Relaxed structures from a DFT study of Mn on Ga's site at the As core of the 90° Shockley partial in GaAs (F-43m)

They can include metastable forms and reference structures, such as a clean host or a free molecule. Learned potentials proposed many of the starting structures, and made any amorphous part.

The defect in the dipole's cell (As288Ga287Mn, net moment 4 μB), relaxed in r2SCAN:
576
Lattice="19.6274 -19.6999 0.0151 21.968 19.6999 -0.0305 0 0 16.0337" pbc="T T T"
Ga 22.73 -15.999 0.015
As 22.631 -13.554 0.015
As 10.97 -10.255 0.025
As 24.896 -10.236 0.007
As 27.2 -6.991 -0.002
Ga 29.501 -6.203 0.018
Ga 8.599 -6.123 0.016
As 8.508 -3.663 0.016
As 15.831 -3.687 -0.002
As 22.761 -3.695 -0.002
As 29.561 -3.744 0.012
Ga 3.811 -2.867 0.011
Ga 18.188 -2.859 0.006
As 18.526 -0.414 0.006
Ga 1.108 0.423 0.015
As 35.447 2.828 0.002
As 21.141 2.876 -0.003
As 14.358 2.999 -0.008
Ga 23.472 3.711 -0.006
Ga 37.76 3.717 -0.016
Ga 16.643 3.754 -0.002
As 30.598 6.104 0.031
As 16.71 6.189 0.005
As 23.581 6.166 -0.002
Ga 19.004 6.994 -0.003
Ga 25.911 6.977 0.002
Ga 32.936 6.956 -0.001
As 12.134 9.411 -0.014
As 19.024 9.44 0.002
As 25.946 9.438 -0.002
Ga 14.429 10.206 0.025
Ga 21.32 10.267 -0.007
Ga 28.272 10.259 0.01
As 21.28 12.722 -0.011
As 28.248 12.724 -0.007
Ga 16.686 13.465 -0.01
Ga 23.584 13.545 -0.014
As 23.474 16 -0.024
Ga 18.848 16.801 -0.021
As 3.455 -0.416 0.069
Ga 7.903 0.411 0.061
Ga 30.584 3.618 0.085
As 14.403 12.645 0.068
Ga 31.87 -3.016 0.216
Ga 13.897 0.616 0.257
As 32.429 -0.627 0.725
Ga 11.637 0.612 1.312
As 34.724 -0.616 1.74
Ga 12.182 -6.059 1.945
As 12.239 -3.573 1.857
As 28.787 -0.477 1.947
Ga 24.324 0.426 1.931
As 10.971 2.931 1.896
Ga 8.705 7.01 1.948
As 16.986 -16.812 2.009
Ga 19.292 -15.978 2.012
As 19.173 -13.529 2.009
As 26.05 -13.508 1.99
Ga 14.476 -12.742 2.013
Ga 21.482 -12.712 2.008
As 14.468 -10.261 2.008
As 21.442 -10.26 2.017
As 28.317 -10.26 1.993
Ga 30.621 -9.509 2.004
Ga 9.812 -9.394 2.032
Ga 16.811 -9.439 2.005
Ga 23.744 -9.438 2.006
As 30.606 -7.082 2.008
As 16.844 -6.968 2.016
As 23.766 -6.983 2.002
As 9.83 -6.902 2.016
Ga 19.186 -6.16 2.002
Ga 26.069 -6.18 2
As 5.024 -3.673 2.023
As 19.305 -3.694 2.016
As 26.163 -3.72 1.997
Ga 35.104 -3.035 2.007
Ga 21.642 -2.862 1.999
Ga 28.465 -2.935 2.012
Ga 14.682 -2.82 1.98
As 21.969 -0.411 1.983
Ga 17.492 0.426 2.031
Ga 39.276 0.437 1.969
As 4.244 2.864 2.002
As 17.715 2.879 2.005
As 24.635 2.873 1.986
Ga 34.157 3.576 2.007
Ga 20.021 3.705 2.003
Ga 27.007 3.67 1.997
Ga 6.494 3.756 1.96
Ga 13.215 3.821 1.971
As 27.086 6.139 2
As 34.102 6.075 1.994
As 13.271 6.238 2.002
As 20.127 6.159 2.003
Ga 29.434 6.942 2.041
Ga 15.575 6.987 2.009
Ga 22.435 6.99 2.002
As 15.582 9.422 2.024
As 22.47 9.448 2
As 29.458 9.43 2.015
Ga 17.872 10.242 2.007
Ga 24.785 10.272 2
As 17.832 12.69 2.006
As 24.76 12.733 1.994
Ga 20.116 13.526 1.995
Ga 27.079 13.565 2
As 20.005 15.979 1.983
Ga 22.286 16.818 1.979
As 21.965 19.274 1.982
Ga 32.889 -6.303 2.115
Ga 7.346 -2.804 2.061
As 15.196 -0.403 2.063
Ga 4.645 0.423 2.063
As 31.708 2.772 2.137
As 32.853 -3.872 2.24
As 7.032 -0.35 2.199
Ga 31.031 0.397 2.453
As 11.755 -0.365 3.651
Ga 11.182 -2.761 3.915
As 38.079 -0.427 3.912
Ga 27.642 0.404 3.902
Ga 35.694 0.419 3.878
Ga 9.863 3.804 3.928
As 9.851 6.232 3.944
As 20.442 -16.822 4.016
Ga 22.734 -15.992 4.018
As 15.68 -13.539 4.014
As 22.622 -13.546 4.013
Ga 18.007 -12.714 4.014
Ga 24.911 -12.721 4.007
As 10.982 -10.263 4.026
As 17.973 -10.256 4.013
As 24.87 -10.276 4.008
Ga 27.163 -9.481 3.998
Ga 13.31 -9.393 4.005
Ga 20.296 -9.444 4.011
As 20.326 -6.984 4.01
As 27.157 -7.047 4.005
As 13.327 -6.902 3.984
Ga 29.465 -6.337 4.011
Ga 22.64 -6.161 4.007
Ga 15.689 -6.118 4.02
Ga 8.674 -6.013 4.026
As 29.458 -3.921 4.001
As 36.237 -3.766 4.031
As 22.757 -3.701 4.003
As 15.78 -3.647 4.03
As 8.697 -3.504 4.029
Ga 3.786 -2.883 4.017
Ga 18.164 -2.854 4.017
Ga 25.071 -2.88 3.998
As 3.449 -0.43 4.016
As 25.343 -0.424 3.972
Ga 1.129 0.427 3.994
Ga 20.868 0.423 4.018
As 28.147 2.828 4.024
As 14.289 2.877 3.96
As 21.153 2.874 4.002
As 35.419 2.86 3.994
As 7.58 2.992 3.987
Ga 16.584 3.695 4.003
Ga 23.485 3.705 3.995
Ga 37.759 3.705 3.977
As 16.681 6.147 4.013
As 23.594 6.166 4
Ga 32.941 6.944 4.008
Ga 12.14 7.018 4.004
Ga 18.982 6.967 4.006
Ga 25.924 6.988 4.001
As 12.137 9.444 4.01
As 19.011 9.418 4.007
As 25.965 9.458 4
Ga 14.443 10.196 4.038
Ga 21.308 10.253 4.004
Ga 28.295 10.298 4.009
As 21.271 12.708 3.999
As 28.305 12.782 3.998
Ga 16.688 13.484 4.018
Ga 23.573 13.532 3.995
As 23.456 15.986 3.985
Ga 18.851 16.821 3.979
As 18.515 -0.406 4.07
Ga 14.058 0.408 4.052
Ga 30.569 3.611 4.132
As 30.595 6.097 4.072
As 14.423 12.624 4.078
Ga 31.666 -3.044 4.243
Ga 8.062 0.605 4.274
As 31.151 -0.639 4.771
Ga 10.318 0.604 5.344
As 28.847 -0.624 5.761
As 34.778 -0.479 5.925
Ga 39.251 0.426 5.927
As 10.945 2.925 5.912
As 16.963 -16.821 6.016
Ga 19.277 -15.989 6.02
As 19.163 -13.537 6.024
As 26.049 -13.506 6.023
Ga 14.513 -12.7 6.02
Ga 21.475 -12.722 6.02
As 21.433 -10.268 6.007
As 28.32 -10.261 5.998
As 14.487 -10.233 6.007
Ga 30.616 -9.484 6.028
Ga 9.813 -9.399 6.027
Ga 16.826 -9.429 6.025
Ga 23.735 -9.449 6.011
As 30.604 -7.055 6.039
As 16.858 -6.966 6.012
As 23.752 -6.997 6.016
As 9.829 -6.906 6.028
Ga 19.195 -6.159 6.023
Ga 26.055 -6.209 6.012
Ga 12.179 -6.06 6.009
As 26.124 -3.76 6.012
As 5.001 -3.701 6.014
As 19.314 -3.697 6.01
As 12.229 -3.569 6.004
Ga 28.422 -3.03 5.986
Ga 21.65 -2.868 6.011
Ga 35.078 -2.943 6.017
Ga 7.313 -2.826 6.014
As 21.98 -0.417 6.015
Ga 4.481 0.419 6.045
Ga 24.3 0.438 5.996
As 4.24 2.872 6.006
As 17.696 2.873 6.01
As 24.617 2.883 6.007
Ga 13.235 3.72 5.973
Ga 20.015 3.693 6.003
Ga 26.974 3.698 6
Ga 34.236 3.692 6.037
Ga 6.503 3.757 6.017
As 13.259 6.166 5.994
As 20.123 6.152 6.008
As 27.074 6.159 6.012
As 34.156 6.154 6.01
Ga 8.711 7.002 5.964
Ga 15.556 6.964 6.019
Ga 22.434 6.979 6.004
Ga 29.418 6.971 6.047
As 15.576 9.404 6.04
As 22.468 9.437 6.006
As 29.452 9.448 6.02
Ga 17.869 10.224 6.012
Ga 24.782 10.258 6.004
As 17.839 12.669 6.01
As 24.751 12.717 5.998
Ga 20.116 13.531 6.001
Ga 27.069 13.543 5.997
As 20.006 15.989 5.988
Ga 22.288 16.827 5.988
As 21.977 19.286 5.963
Ga 32.897 -6.291 6.092
Ga 14.643 -2.791 6.057
As 6.769 -0.412 6.097
Ga 17.328 0.429 6.066
As 32.867 -3.857 6.172
As 14.933 -0.337 6.195
As 31.908 2.825 6.151
Ga 32.55 0.443 6.458
As 10.194 -0.396 7.661
Ga 10.825 -2.789 7.918
As 25.501 -0.422 7.937
Ga 27.894 0.417 7.897
Ga 35.931 0.394 7.881
Ga 9.873 3.775 7.93
As 20.434 -16.822 8.027
Ga 22.73 -16 8.019
As 22.631 -13.554 8.015
As 15.683 -13.528 8.028
Ga 18.009 -12.701 8.035
Ga 24.906 -12.678 8.013
As 10.971 -10.255 8.033
As 17.976 -10.244 8.035
As 24.897 -10.236 8.008
Ga 20.316 -9.452 8.028
Ga 13.304 -9.421 8.011
Ga 27.192 -9.44 7.999
As 20.322 -6.982 8.033
As 27.201 -6.991 8.018
As 13.357 -6.945 7.991
Ga 22.637 -6.161 8.027
Ga 29.501 -6.203 8.035
Ga 8.6 -6.123 8.033
Ga 15.714 -6.15 8.027
As 36.228 -3.794 8.004
As 8.508 -3.664 8.034
As 15.831 -3.687 8.013
As 22.761 -3.695 8.019
As 29.561 -3.744 8.029
Ga 3.812 -2.867 8.029
Ga 18.188 -2.859 8.014
Ga 25.078 -2.867 8.012
As 18.527 -0.414 8.013
As 38.228 -0.435 7.964
Ga 1.109 0.423 8.032
Ga 20.851 0.428 7.999
As 35.447 2.828 8.02
As 7.629 2.883 8.001
As 21.141 2.876 8.011
As 28.182 2.856 7.982
As 14.357 3 8.01
Ga 23.472 3.711 8.009
Ga 37.76 3.717 8.005
Ga 16.643 3.754 8.015
As 30.598 6.104 8.046
As 9.841 6.206 7.965
As 16.71 6.189 8.023
As 23.581 6.166 8.013
Ga 12.138 6.981 7.995
Ga 19.004 6.994 8.015
Ga 25.911 6.977 8.018
Ga 32.936 6.956 8.014
As 12.134 9.411 8.006
As 19.023 9.44 8.02
As 25.946 9.439 8.014
Ga 14.429 10.206 8.044
Ga 21.32 10.267 8.011
Ga 28.272 10.259 8.026
As 21.281 12.722 8.007
As 28.248 12.724 8.01
Ga 16.686 13.465 8.007
Ga 23.584 13.545 8.004
As 23.474 16 7.994
Ga 18.849 16.801 7.995
As 3.457 -0.416 8.086
Ga 7.902 0.412 8.083
Ga 30.584 3.619 8.101
As 14.403 12.645 8.085
Ga 31.87 -3.016 8.232
Ga 13.896 0.616 8.274
As 32.429 -0.627 8.74
Ga 11.636 0.611 9.336
As 34.723 -0.619 9.754
As 12.242 -3.575 9.874
Ga 24.324 0.429 9.948
As 10.97 2.931 9.916
As 16.986 -16.813 10.028
Ga 19.29 -15.967 10.032
As 19.176 -13.522 10.036
As 26.042 -13.503 10.007
Ga 14.468 -12.744 10.034
Ga 21.489 -12.695 10.006
As 14.447 -10.264 10.016
As 21.453 -10.269 10.004
As 28.306 -10.258 10.008
Ga 23.729 -9.451 10.003
Ga 30.612 -9.51 10.02
Ga 9.815 -9.395 10.046
As 30.603 -7.082 10.025
As 16.852 -6.974 10.038
As 23.762 -6.988 10.029
As 9.83 -6.902 10.033
Ga 26.06 -6.181 10.018
Ga 12.183 -6.062 9.963
Ga 19.193 -6.137 10.049
As 5.024 -3.672 10.042
As 19.3 -3.674 10.023
As 26.164 -3.72 10.016
Ga 35.104 -3.037 10.023
Ga 21.641 -2.855 10.02
Ga 28.465 -2.936 10.029
Ga 14.686 -2.821 9.998
As 28.788 -0.477 9.964
As 21.969 -0.405 9.998
Ga 17.494 0.423 10.043
Ga 39.276 0.438 9.985
As 4.237 2.873 10.017
As 17.716 2.877 10.02
As 24.635 2.876 10.002
Ga 34.153 3.574 10.023
Ga 20.022 3.704 10.019
Ga 27.008 3.671 10.013
Ga 6.489 3.76 9.978
Ga 13.213 3.821 9.99
As 27.086 6.14 10.016
As 34.097 6.072 10.01
As 13.27 6.238 10.02
As 20.128 6.158 10.019
Ga 8.699 7.012 9.964
Ga 15.575 6.986 10.027
Ga 22.436 6.99 10.018
As 15.581 9.421 10.043
As 22.471 9.448 10.017
As 29.46 9.43 10.03
Ga 17.871 10.242 10.025
Ga 24.786 10.272 10.017
As 17.831 12.69 10.023
As 24.761 12.733 10.011
Ga 20.116 13.526 10.012
Ga 27.08 13.566 10.017
As 20.005 15.979 10
Ga 22.285 16.819 9.996
As 21.965 19.275 9.998
Ga 16.789 -9.453 10.051
Ga 32.887 -6.303 10.132
Ga 7.346 -2.801 10.079
As 15.198 -0.403 10.079
Ga 4.642 0.43 10.079
Ga 29.435 6.943 10.056
As 7.028 -0.347 10.219
As 31.705 2.771 10.153
As 32.852 -3.872 10.256
Ga 31.031 0.397 10.469
As 11.761 -0.368 11.669
Ga 11.186 -2.763 11.932
As 38.077 -0.428 11.928
Ga 27.645 0.41 11.919
Ga 35.689 0.412 11.894
Ga 9.857 3.806 11.946
As 20.441 -16.818 12.033
Ga 22.73 -15.977 12.035
As 15.663 -13.559 12.031
As 22.61 -13.534 12.03
Ga 17.975 -12.701 12.031
Ga 24.899 -12.713 12.024
As 10.977 -10.264 12.043
As 17.934 -10.272 12.031
As 24.854 -10.27 12.024
Ga 27.146 -9.482 12.015
Ga 13.303 -9.396 12.022
Mn 20.279 -9.436 12.028
As 27.153 -7.047 12.022
As 13.329 -6.904 12.001
As 20.337 -6.947 12.027
Ga 29.46 -6.338 12.028
Ga 15.693 -6.122 12.037
Ga 22.622 -6.133 12.024
Ga 8.675 -6.012 12.043
As 29.457 -3.921 12.017
As 36.236 -3.767 12.048
As 22.77 -3.679 12.02
As 15.782 -3.649 12.047
As 8.698 -3.502 12.046
Ga 3.786 -2.879 12.034
Ga 25.077 -2.865 12.015
Ga 18.165 -2.849 12.034
As 3.447 -0.425 12.033
As 25.348 -0.414 11.989
Ga 1.127 0.431 12.011
Ga 20.868 0.425 12.035
As 28.148 2.832 12.04
As 35.409 2.85 12.011
As 14.29 2.876 11.977
As 21.153 2.876 12.019
As 7.574 2.995 12.005
Ga 16.585 3.691 12.02
Ga 23.486 3.706 12.011
Ga 37.746 3.694 11.994
As 16.682 6.144 12.029
As 9.845 6.235 11.961
As 23.595 6.167 12.017
Ga 32.939 6.943 12.024
Ga 12.135 7.018 12.021
Ga 18.982 6.965 12.022
Ga 25.925 6.988 12.018
As 12.13 9.444 12.027
As 19.011 9.417 12.023
As 25.968 9.458 12.017
Ga 21.309 10.253 12.021
Ga 28.299 10.298 12.026
As 21.271 12.709 12.016
As 28.306 12.783 12.015
Ga 16.687 13.483 12.035
Ga 23.573 13.533 12.012
As 23.456 15.987 12.002
Ga 18.85 16.821 11.996
As 18.515 -0.402 12.086
Ga 14.062 0.406 12.069
Ga 30.569 3.612 12.149
As 30.594 6.098 12.089
Ga 14.438 10.195 12.055
As 14.421 12.624 12.095
Ga 31.665 -3.045 12.26
Ga 8.062 0.609 12.293
As 31.151 -0.64 12.787
Ga 10.315 0.603 13.353
As 28.848 -0.624 13.777
As 34.777 -0.482 13.944
Ga 39.25 0.426 13.944
As 10.944 2.924 13.926
As 16.962 -16.822 14.031
Ga 19.274 -15.979 14.035
As 19.165 -13.53 14.031
As 26.042 -13.501 14.04
Ga 14.506 -12.702 14.033
As 28.308 -10.259 14.018
As 14.465 -10.236 14.034
Ga 23.719 -9.461 14.045
Ga 30.607 -9.485 14.046
Ga 9.815 -9.399 14.047
Ga 16.802 -9.443 14.013
As 16.865 -6.973 14.024
As 23.748 -7.001 14.022
As 9.83 -6.907 14.045
Ga 26.046 -6.211 14.027
Ga 12.18 -6.062 14.024
Ga 19.202 -6.136 14.009
As 26.125 -3.76 14.026
As 5.001 -3.701 14.03
As 19.31 -3.678 14.036
As 12.231 -3.571 14.022
Ga 28.421 -3.03 14.002
Ga 21.649 -2.861 14.025
Ga 35.077 -2.945 14.035
Ga 7.311 -2.822 14.03
As 21.98 -0.412 14.034
Ga 24.3 0.441 14.013
As 4.234 2.881 14.025
As 17.697 2.87 14.028
As 24.618 2.886 14.025
Ga 13.234 3.719 13.988
Ga 20.015 3.692 14.021
Ga 26.974 3.699 14.018
Ga 6.497 3.762 14.034
As 13.258 6.166 14.009
As 20.123 6.151 14.026
As 27.075 6.16 14.03
As 34.151 6.151 14.028
Ga 8.704 7.005 13.982
Ga 15.555 6.963 14.034
Ga 22.435 6.979 14.021
As 22.469 9.437 14.023
As 29.454 9.448 14.039
Ga 17.869 10.223 14.028
Ga 24.784 10.258 14.021
As 17.839 12.669 14.026
As 24.752 12.717 14.015
Ga 20.116 13.531 14.018
Ga 27.069 13.544 14.013
As 20.005 15.989 14.005
Ga 22.288 16.828 14.005
As 21.977 19.286 13.979
Ga 21.481 -12.705 14.056
As 21.443 -10.279 14.055
As 30.601 -7.055 14.055
Ga 32.895 -6.292 14.109
Ga 14.646 -2.791 14.072
As 6.763 -0.408 14.112
Ga 4.477 0.426 14.063
Ga 17.331 0.426 14.086
Ga 34.232 3.689 14.054
Ga 29.419 6.971 14.065
As 15.575 9.403 14.055
As 32.865 -3.858 14.189
As 14.936 -0.338 14.213
As 31.905 2.823 14.169
Ga 32.549 0.441 14.475
As 10.195 -0.395 15.67
Ga 10.824 -2.787 15.932
Ga 27.894 0.416 15.913
Ga 35.931 0.393 15.898
Ga 9.873 3.775 15.944
As 20.434 -16.823 16.04
As 15.683 -13.528 16.041
Ga 18.009 -12.701 16.036
Ga 24.906 -12.678 16.036
As 17.976 -10.244 16.032
Ga 20.315 -9.452 16.034
Ga 13.303 -9.421 16.036
Ga 27.191 -9.44 16.029
As 20.322 -6.982 16.029
As 13.357 -6.945 16.009
Ga 22.636 -6.161 16.028
Ga 15.713 -6.15 16.025
As 36.227 -3.794 16.021
Ga 25.078 -2.867 16.024
As 25.501 -0.422 15.954
As 38.228 -0.435 15.981
Ga 20.851 0.428 16.019
As 7.629 2.883 16.014
As 28.182 2.856 15.999
As 9.841 6.206 15.979
Ga 12.138 6.981 16.01
